Relaxed structures: I4/mmm TiAl3(101) on Imm2 SrSi6N8(100)

5 cells of TiAl3(101) on 2 of SrSi6N8(100), with [10-1] along [001]; the film is strained by +2.7% and −2.8% in the plane and +0.6% along its normal. The learned potential PET-MAD placed the film on the substrate, for up to three pairs of terminations. DFT then relaxed up to 6 Å on each side of the interface, with the rest of the substrate held and the rest of the film rigid, and the same atoms of each slab alone.

The interface (60 Al, 80 N, 60 Si, 10 Sr and 20 Ti atoms), relaxed in r2SCAN+rVV10:
230
Lattice="-9.6134 0 0 -4.8067 -9.2684 0 0 0 48" pbc="T T F"
N -9.262 -4.632 7.062
N -4.455 -4.632 7.062
N -11.271 -6.723 7.881
N -6.465 -6.723 7.881
Si -9.832 -5.947 7.855
Si -5.025 -5.947 7.855
Si -9.837 -3.323 7.861
Si -5.03 -3.323 7.861
N -6.464 -2.541 7.881
N -1.658 -2.541 7.881
N -8.914 -6.419 9.243
N -4.107 -6.419 9.243
Si -12.046 -5.904 9.157
Si -7.24 -5.904 9.157
Si -7.24 -3.361 9.156
Si -2.434 -3.361 9.156
N -8.914 -2.849 9.247
N -4.107 -2.849 9.247
Sr -4.868 -0.004 9.52
Sr -0.062 -0.004 9.52
N -11.364 -6.457 10.7
N -6.558 -6.457 10.7
N -6.556 -2.816 10.703
N -1.75 -2.816 10.703
Si -9.657 -6.13 10.849
Si -4.85 -6.13 10.849
Si -9.655 -3.143 10.851
Si -4.848 -3.143 10.851
N -6.997 -0.002 10.881
N -2.191 -0.002 10.881
N -9.308 -4.637 11.505
N -4.501 -4.637 11.505
Si -12.069 -7.762 11.596
Si -7.262 -7.762 11.596
Si -7.262 -1.51 11.596
Si -2.455 -1.51 11.596
N -8.972 -7.455 11.753
N -4.166 -7.455 11.753
N -8.972 -1.817 11.756
N -4.166 -1.817 11.756
Si -9.705 -8.091 13.191
Si -4.898 -8.091 13.191
N -11.366 -7.567 13.191
N -6.56 -7.567 13.191
Sr -7.21 -4.634 13.191
Sr -2.404 -4.634 13.191
N -6.56 -1.702 13.191
N -1.753 -1.702 13.191
Si -9.705 -1.177 13.191
Si -4.898 -1.177 13.191
N -8.967 -7.439 14.622
N -4.16 -7.439 14.622
N -8.967 -1.829 14.622
N -4.16 -1.829 14.622
Si -12.071 -7.781 14.791
Si -7.264 -7.781 14.791
N -9.346 -4.634 14.828
N -4.539 -4.634 14.828
Si -7.264 -1.487 14.791
Si -2.457 -1.487 14.791
Si -9.667 -6.121 15.523
Si -4.861 -6.121 15.523
Si -9.667 -3.147 15.523
Si -4.861 -3.147 15.523
N -6.942 0 15.485
N -2.136 0 15.485
N -11.37 -6.463 15.691
N -6.564 -6.463 15.691
N -6.564 -2.805 15.691
N -1.757 -2.805 15.691
N -8.963 -6.336 17.122
N -4.156 -6.336 17.122
Si -12.108 -5.812 17.122
Si -7.301 -5.812 17.122
Si -7.301 -3.457 17.122
Si -2.495 -3.457 17.122
N -8.963 -2.933 17.122
N -4.156 -2.933 17.122
Sr -4.807 0 17.122
Sr 0 0 17.122
N -11.37 -6.463 18.554
N -6.564 -6.463 18.554
N -6.564 -2.805 18.554
N -1.757 -2.805 18.554
Si -9.667 -6.121 18.722
Si -4.861 -6.121 18.722
Si -9.667 -3.147 18.722
Si -4.861 -3.147 18.722
N -6.942 0 18.76
N -2.136 0 18.76
N -9.346 -4.634 19.417
N -4.539 -4.634 19.417
Si -12.071 -7.781 19.454
Si -7.264 -7.781 19.454
Si -7.264 -1.487 19.454
Si -2.457 -1.487 19.454
N -8.967 -7.439 19.623
N -4.16 -7.439 19.623
N -8.967 -1.829 19.623
N -4.16 -1.829 19.623
Si -9.705 -8.091 21.054
Si -4.898 -8.091 21.054
N -11.366 -7.567 21.054
N -6.56 -7.567 21.054
Sr -7.21 -4.634 21.054
Sr -2.404 -4.634 21.054
N -6.56 -1.702 21.054
N -1.753 -1.702 21.054
Si -9.705 -1.177 21.054
Si -4.898 -1.177 21.054
N -4.161 -7.453 22.49
N -8.967 -7.444 22.481
N -8.967 -1.824 22.482
N -4.161 -1.815 22.49
Si -12.066 -7.787 22.654
Si -7.26 -7.758 22.655
N -4.504 -4.634 22.71
Si -7.26 -1.509 22.655
Si -2.453 -1.481 22.654
N -9.335 -4.634 22.778
N -6.967 -9.255 23.379
Si -9.656 -6.143 23.44
Si -4.859 -6.12 23.402
Si -9.656 -3.126 23.441
Si -4.859 -3.148 23.402
N -6.967 -0.013 23.379
N -6.563 -6.441 23.527
N -6.563 -2.827 23.526
N -11.351 -6.503 23.556
N -1.737 -2.764 23.558
Sr -14.305 -9.257 24.773
Sr -4.691 -0.013 24.773
Si -12.103 -5.798 24.948
Si -2.49 -3.47 24.949
N -8.953 -6.482 25.014
N -4.124 -6.389 24.977
Si -7.341 -5.802 24.969
Si -7.342 -3.464 24.969
N -4.123 -2.878 24.977
N -8.954 -2.787 25.017
N -6.488 -6.318 26.33
N -6.49 -2.943 26.328
N -11.389 -6.225 26.449
N -1.778 -3.046 26.452
Si -4.816 -6.212 26.603
Si -4.817 -3.051 26.601
Si -9.628 -6.355 26.701
Si -9.63 -2.919 26.705
N -9.361 -4.639 27.133
N -4.157 -4.63 27.321
Al -11.777 -4.636 27.613
Al -11.865 -7.752 27.72
Al -2.243 -1.501 27.714
Al -7.077 -6.537 28.077
Al -7.06 -2.726 28.083
Ti -9.126 -8.194 28.731
Ti -9.129 -1.079 28.733
Ti -4.247 -6.178 28.977
Ti -9.054 -4.609 29
Ti -4.246 -3.08 28.974
Al -6.32 -8.455 29.622
Al -6.321 -0.794 29.619
Al -11.136 -6.379 29.828
Al -1.526 -2.872 29.827
Al -6.376 -4.627 29.883
Al -13.172 -8.339 30.54
Al -3.553 -0.92 30.535
Al -8.328 -6.529 30.691
Al -8.316 -2.719 30.705
Al -3.521 -4.627 30.859
Al -10.315 -8.343 31.47
Al -5.542 -6.537 31.52
Al -5.537 -2.715 31.522
Al -0.702 -0.911 31.472
Al -10.293 -4.625 31.611
Ti -7.499 -8.371 32.385
Ti -12.311 -6.526 32.403
Ti -7.521 -4.63 32.414
Ti -2.696 -2.73 32.408
Ti -7.5 -0.883 32.391
Al -4.684 -8.352 33.272
Al -9.486 -6.513 33.29
Al -4.718 -4.629 33.291
Al -9.486 -2.746 33.293
Al -4.686 -0.906 33.27
Al -11.483 -8.337 34.154
Al -6.677 -6.483 34.154
Al -11.483 -4.63 34.154
Al -6.677 -2.776 34.154
Al -1.87 -0.922 34.154
Al -8.693 -8.339 35.031
Al -3.887 -6.486 35.031
Al -8.693 -4.632 35.031
Al -3.887 -2.778 35.031
Al -8.693 -0.924 35.031
Ti -5.882 -8.337 35.91
Ti -10.689 -6.483 35.91
Ti -5.882 -4.629 35.91
Ti -10.689 -2.776 35.91
Ti -5.882 -0.922 35.91
Al -12.68 -8.337 36.779
Al -7.873 -6.484 36.779
Al -3.067 -4.63 36.779
Al -7.873 -2.776 36.779
Al -3.067 -0.922 36.779
Al -9.867 -8.337 37.646
Al -5.061 -6.483 37.646
Al -9.867 -4.63 37.646
Al -5.061 -2.776 37.646
Al -9.867 -0.922 37.646
Al -7.063 -8.337 38.504
Al -11.87 -6.483 38.504
Al -7.063 -4.629 38.504
Al -2.256 -2.776 38.504
Al -7.063 -0.922 38.504
Ti -13.875 -8.338 39.423
Ti -9.069 -6.484 39.423
Ti -4.262 -4.63 39.423
Ti -9.069 -2.777 39.423
Ti -4.262 -0.923 39.423
Al -10.964 -8.335 40.281
Al -6.158 -6.481 40.281
Al -10.964 -4.628 40.281
Al -6.158 -2.774 40.281
Al -1.351 -0.92 40.281
Al -7.906 -8.335 41.018
Al -12.713 -6.482 41.018
Al -7.906 -4.628 41.018
Al -3.099 -2.774 41.018
Al -7.906 -0.921 41.018

The strained slab of I4/mmm TiAl3(101) alone (60 Al and 20 Ti atoms), relaxed in r2SCAN+rVV10:
80
Lattice="-9.6134 0 0 -4.8067 -9.2684 0 0 0 25.92" pbc="T T F"
Al -11.989 -8.326 6.473
Al -7.183 -6.471 6.474
Al -11.99 -4.618 6.473
Al -7.183 -2.765 6.474
Al -2.376 -0.911 6.473
Ti -9.075 -8.329 7.267
Ti -4.269 -6.475 7.267
Ti -9.076 -4.621 7.267
Ti -4.268 -2.767 7.267
Ti -9.076 -0.914 7.267
Al -6.251 -8.329 8.128
Al -11.058 -6.476 8.128
Al -6.251 -4.622 8.127
Al -1.445 -2.768 8.128
Al -6.251 -0.915 8.128
Al -13.082 -8.331 9.037
Al -8.275 -6.477 9.037
Al -3.469 -4.624 9.037
Al -8.275 -2.77 9.037
Al -3.468 -0.916 9.037
Al -10.274 -8.332 9.916
Al -5.468 -6.478 9.916
Al -10.274 -4.624 9.917
Al -5.468 -2.77 9.916
Al -0.661 -0.917 9.916
Ti -7.459 -8.332 10.806
Ti -12.266 -6.478 10.806
Ti -7.459 -4.625 10.806
Ti -2.652 -2.771 10.806
Ti -7.459 -0.917 10.807
Al -4.651 -8.333 11.68
Al -9.458 -6.479 11.68
Al -4.651 -4.625 11.68
Al -9.458 -2.772 11.68
Al -4.651 -0.918 11.68
Al -11.448 -8.334 12.556
Al -6.641 -6.48 12.556
Al -11.448 -4.626 12.556
Al -6.641 -2.773 12.556
Al -1.835 -0.919 12.556
Al -8.658 -8.336 13.433
Al -3.851 -6.482 13.433
Al -8.658 -4.629 13.433
Al -3.851 -2.775 13.433
Al -8.658 -0.921 13.433
Ti -5.846 -8.333 14.311
Ti -10.653 -6.48 14.311
Ti -5.846 -4.626 14.311
Ti -10.653 -2.772 14.311
Ti -5.846 -0.919 14.311
Al -12.645 -8.334 15.181
Al -7.838 -6.48 15.181
Al -3.031 -4.627 15.181
Al -7.838 -2.773 15.181
Al -3.031 -0.919 15.181
Al -9.832 -8.334 16.047
Al -5.025 -6.48 16.047
Al -9.832 -4.627 16.047
Al -5.025 -2.773 16.047
Al -9.832 -0.919 16.047
Al -7.028 -8.334 16.905
Al -11.834 -6.48 16.905
Al -7.027 -4.626 16.905
Al -2.221 -2.772 16.905
Al -7.027 -0.919 16.905
Ti -13.84 -8.335 17.824
Ti -9.033 -6.481 17.824
Ti -4.226 -4.627 17.824
Ti -9.033 -2.774 17.824
Ti -4.226 -0.92 17.824
Al -10.929 -8.332 18.683
Al -6.122 -6.478 18.683
Al -10.929 -4.625 18.683
Al -6.122 -2.771 18.683
Al -1.316 -0.917 18.683
Al -7.871 -8.332 19.419
Al -12.677 -6.479 19.419
Al -7.871 -4.625 19.419
Al -3.064 -2.771 19.419
Al -7.871 -0.917 19.419

The interface (60 Al, 80 N, 60 Si, 10 Sr and 20 Ti atoms), relaxed in r2SCAN+rVV10:
230
Lattice="-9.6134 0 0 -4.8067 -9.2684 0 0 0 48" pbc="T T F"
N -9.262 -4.632 7.206
N -4.455 -4.632 7.206
N -11.271 -6.723 8.025
N -6.465 -6.723 8.025
Si -9.832 -5.947 7.999
Si -5.025 -5.947 7.999
Si -9.837 -3.323 8.005
Si -5.03 -3.323 8.005
N -6.464 -2.541 8.025
N -1.658 -2.541 8.025
Si -12.046 -5.904 9.301
Si -7.24 -5.904 9.301
Si -7.24 -3.361 9.301
Si -2.434 -3.361 9.301
N -8.914 -6.419 9.387
N -4.107 -6.419 9.387
N -8.914 -2.849 9.391
N -4.107 -2.849 9.391
Sr -4.868 -0.004 9.664
Sr -0.062 -0.004 9.664
N -11.364 -6.457 10.845
N -6.558 -6.457 10.845
N -6.556 -2.816 10.847
N -1.75 -2.816 10.847
Si -9.657 -6.13 10.993
Si -4.85 -6.13 10.993
Si -9.655 -3.143 10.995
Si -4.848 -3.143 10.995
N -6.997 -0.002 11.025
N -2.191 -0.002 11.025
N -9.308 -4.637 11.649
N -4.501 -4.637 11.649
Si -12.069 -7.762 11.74
Si -7.262 -7.762 11.74
Si -7.262 -1.51 11.741
Si -2.455 -1.51 11.741
N -8.972 -7.455 11.897
N -4.166 -7.455 11.897
N -8.972 -1.817 11.9
N -4.166 -1.817 11.9
Si -9.705 -8.091 13.335
Si -4.898 -8.091 13.335
N -11.366 -7.567 13.335
N -6.56 -7.567 13.335
Sr -7.21 -4.634 13.335
Sr -2.404 -4.634 13.335
N -6.56 -1.702 13.335
N -1.753 -1.702 13.335
Si -9.705 -1.177 13.335
Si -4.898 -1.177 13.335
N -8.967 -7.439 14.766
N -4.16 -7.439 14.766
N -8.967 -1.829 14.766
N -4.16 -1.829 14.766
Si -12.071 -7.781 14.935
Si -7.264 -7.781 14.935
Si -7.264 -1.487 14.935
Si -2.457 -1.487 14.935
N -9.346 -4.634 14.973
N -4.539 -4.634 14.973
N -6.942 0 15.629
N -2.136 0 15.629
Si -9.667 -6.121 15.667
Si -4.861 -6.121 15.667
Si -9.667 -3.147 15.667
Si -4.861 -3.147 15.667
N -11.37 -6.463 15.835
N -6.564 -6.463 15.835
N -6.564 -2.805 15.835
N -1.757 -2.805 15.835
N -8.963 -6.336 17.267
N -4.156 -6.336 17.267
Si -12.108 -5.812 17.267
Si -7.301 -5.812 17.267
Si -7.301 -3.457 17.267
Si -2.495 -3.457 17.267
N -8.963 -2.933 17.267
N -4.156 -2.933 17.267
Sr -4.807 0 17.267
Sr 0 0 17.267
N -11.37 -6.463 18.698
N -6.564 -6.463 18.698
N -6.564 -2.805 18.698
N -1.757 -2.805 18.698
Si -9.667 -6.121 18.866
Si -4.861 -6.121 18.866
Si -9.667 -3.147 18.866
Si -4.861 -3.147 18.866
N -6.942 0 18.904
N -2.136 0 18.904
Si -12.071 -7.781 19.598
Si -7.264 -7.781 19.598
N -9.346 -4.634 19.561
N -4.539 -4.634 19.561
Si -7.264 -1.487 19.598
Si -2.457 -1.487 19.598
N -8.967 -7.439 19.767
N -4.16 -7.439 19.767
N -8.967 -1.829 19.767
N -4.16 -1.829 19.767
Si -9.705 -8.091 21.198
Si -4.898 -8.091 21.198
N -11.366 -7.567 21.198
N -6.56 -7.567 21.198
Sr -7.21 -4.634 21.198
Sr -2.404 -4.634 21.198
N -6.56 -1.702 21.198
N -1.753 -1.702 21.198
Si -9.705 -1.177 21.198
Si -4.898 -1.177 21.198
N -8.961 -7.455 22.627
N -4.175 -7.437 22.645
N -8.983 -1.832 22.645
N -4.156 -1.815 22.627
Si -12.083 -7.776 22.782
Si -7.251 -7.761 22.808
Si -7.277 -1.493 22.782
Si -2.445 -1.509 22.807
N -9.292 -4.647 22.897
N -4.486 -4.623 22.897
N -6.994 0 23.497
N -2.151 -0.001 23.508
N -11.366 -6.461 23.632
Si -9.654 -6.141 23.561
Si -4.846 -6.109 23.581
Si -9.652 -3.161 23.58
Si -4.847 -3.129 23.562
N -6.558 -2.806 23.632
N -6.55 -6.443 23.705
N -1.741 -2.826 23.704
Sr -4.782 0 24.801
Sr -0.04 -0.001 25.01
N -8.919 -6.423 25.133
Si -12.069 -5.952 25.142
Si -7.311 -5.721 25.11
Si -2.504 -3.547 25.109
Si -7.262 -3.316 25.142
N -4.113 -2.846 25.133
N -4.162 -6.372 25.199
N -8.969 -2.898 25.199
N -11.303 -6.951 26.333
N -6.495 -2.319 26.334
N -6.528 -6.122 26.563
N -1.719 -3.147 26.562
Si -9.645 -6.674 26.776
Si -4.847 -5.915 26.809
Si -9.652 -3.355 26.809
Si -4.837 -2.595 26.776
N -9.388 -4.988 27.429
N -4.577 -4.282 27.426
Al -2.914 -0.003 27.747
Al -12.39 -7.447 27.805
Al -7.587 -1.823 27.804
Al -7.615 -5.677 28.016
Al -2.807 -3.594 28.015
Al -5.79 -7.649 28.665
Al -0.985 -1.623 28.669
Al -5.836 -0.004 28.789
Al -10.719 -5.493 28.886
Al -5.912 -3.78 28.883
Ti -3.947 -5.634 29.356
Ti -8.752 -3.637 29.353
Ti -8.76 -7.504 29.499
Ti -3.946 -1.766 29.497
Ti -8.606 -0.001 29.518
Al -11.506 -7.441 30.445
Al -6.673 -5.704 30.431
Al -1.869 -3.57 30.431
Al -6.7 -1.831 30.444
Al -1.945 -0.001 30.477
Al -4.646 -7.447 31.299
Al -9.458 -5.546 31.265
Al -4.651 -3.721 31.266
Al -9.454 -1.823 31.295
Al -4.676 -0.003 31.335
Al -12.293 -5.544 32.135
Al -7.486 -3.727 32.138
Al -7.524 -7.426 32.199
Al -2.717 -1.844 32.197
Al -7.493 -0.003 32.198
Ti -10.316 -7.397 33.033
Ti -5.506 -5.568 33.02
Ti -10.31 -3.703 33.021
Ti -5.508 -1.873 33.036
Ti -0.702 -0.004 33.053
Al -13.142 -7.416 33.922
Al -8.335 -5.563 33.922
Al -3.528 -3.709 33.922
Al -8.335 -1.855 33.922
Al -3.528 -0.002 33.922
Al -6.326 -7.417 34.797
Al -11.133 -5.563 34.797
Al -6.326 -3.71 34.797
Al -1.519 -1.856 34.797
Al -6.326 -0.003 34.797
Al -9.116 -7.415 35.673
Al -4.309 -5.561 35.673
Al -9.116 -3.708 35.673
Al -4.309 -1.854 35.673
Al -9.116 0 35.673
Ti -11.938 -7.415 36.545
Ti -7.132 -5.562 36.545
Ti -2.325 -3.708 36.545
Ti -7.132 -1.855 36.545
Ti -2.325 -0.001 36.545
Al -5.136 -7.415 37.427
Al -9.942 -5.562 37.427
Al -5.136 -3.708 37.427
Al -9.942 -1.855 37.427
Al -5.136 -0.001 37.427
Al -7.928 -7.416 38.288
Al -3.122 -5.562 38.288
Al -7.928 -3.709 38.288
Al -3.122 -1.855 38.288
Al -7.928 -0.001 38.288
Al -10.708 -7.415 39.219
Al -5.901 -5.561 39.219
Al -10.708 -3.708 39.219
Al -5.901 -1.854 39.219
Al -1.095 0 39.219
Ti -3.933 -7.415 40.055
Ti -8.74 -5.561 40.055
Ti -3.933 -3.708 40.055
Ti -8.74 -1.854 40.055
Ti -3.933 0 40.055
Al -6.838 -7.415 40.856
Al -11.645 -5.562 40.856
Al -6.838 -3.708 40.856
Al -2.032 -1.854 40.856
Al -6.838 -0.001 40.856

The strained slab of I4/mmm TiAl3(101) alone (60 Al and 20 Ti atoms), relaxed in r2SCAN+rVV10:
80
Lattice="-9.6134 0 0 -4.8067 -9.2684 0 0 0 25.92" pbc="T T F"
Al -12.318 -7.421 6.487
Al -7.511 -5.567 6.487
Al -2.705 -3.714 6.487
Al -7.511 -1.86 6.487
Al -2.705 -0.006 6.487
Al -5.773 -7.421 7.214
Al -10.579 -5.567 7.214
Al -5.773 -3.714 7.214
Al -0.966 -1.86 7.214
Al -5.773 -0.006 7.214
Ti -8.682 -7.424 8.065
Ti -3.875 -5.571 8.065
Ti -8.682 -3.717 8.065
Ti -3.875 -1.863 8.065
Ti -8.682 -0.01 8.065
Al -11.484 -7.422 9
Al -6.677 -5.569 9
Al -11.484 -3.715 9
Al -6.677 -1.861 9
Al -1.871 -0.008 9
Al -4.666 -7.419 9.847
Al -9.472 -5.565 9.847
Al -4.666 -3.711 9.847
Al -9.472 -1.858 9.847
Al -4.666 -0.004 9.847
Al -7.501 -7.42 10.731
Al -12.308 -5.566 10.731
Al -7.501 -3.712 10.731
Al -2.695 -1.859 10.731
Al -7.501 -0.005 10.731
Ti -10.31 -7.419 11.601
Ti -5.504 -5.565 11.601
Ti -10.31 -3.712 11.601
Ti -5.504 -1.858 11.601
Ti -0.697 -0.004 11.601
Al -13.134 -7.419 12.486
Al -8.327 -5.565 12.486
Al -3.52 -3.712 12.486
Al -8.327 -1.858 12.486
Al -3.52 -0.004 12.486
Al -6.318 -7.42 13.36
Al -11.125 -5.566 13.36
Al -6.318 -3.712 13.36
Al -1.511 -1.859 13.36
Al -6.318 -0.005 13.36
Al -9.108 -7.417 14.237
Al -4.301 -5.564 14.237
Al -9.108 -3.71 14.237
Al -4.301 -1.856 14.237
Al -9.108 -0.003 14.237
Ti -11.93 -7.418 15.109
Ti -7.124 -5.564 15.109
Ti -2.317 -3.711 15.109
Ti -7.124 -1.857 15.109
Ti -2.317 -0.003 15.109
Al -5.128 -7.418 15.991
Al -9.934 -5.564 15.991
Al -5.128 -3.711 15.991
Al -9.934 -1.857 15.991
Al -5.128 -0.003 15.991
Al -7.92 -7.418 16.852
Al -3.114 -5.565 16.852
Al -7.92 -3.711 16.852
Al -3.114 -1.857 16.852
Al -7.92 -0.004 16.852
Al -10.7 -7.418 17.782
Al -5.893 -5.564 17.782
Al -10.7 -3.71 17.782
Al -5.893 -1.857 17.782
Al -1.087 -0.003 17.782
Ti -3.925 -7.418 18.619
Ti -8.732 -5.564 18.619
Ti -3.925 -3.71 18.619
Ti -8.732 -1.857 18.619
Ti -3.925 -0.003 18.619
Al -6.83 -7.418 19.42
Al -11.637 -5.564 19.42
Al -6.83 -3.711 19.42
Al -2.024 -1.857 19.42
Al -6.83 -0.003 19.42
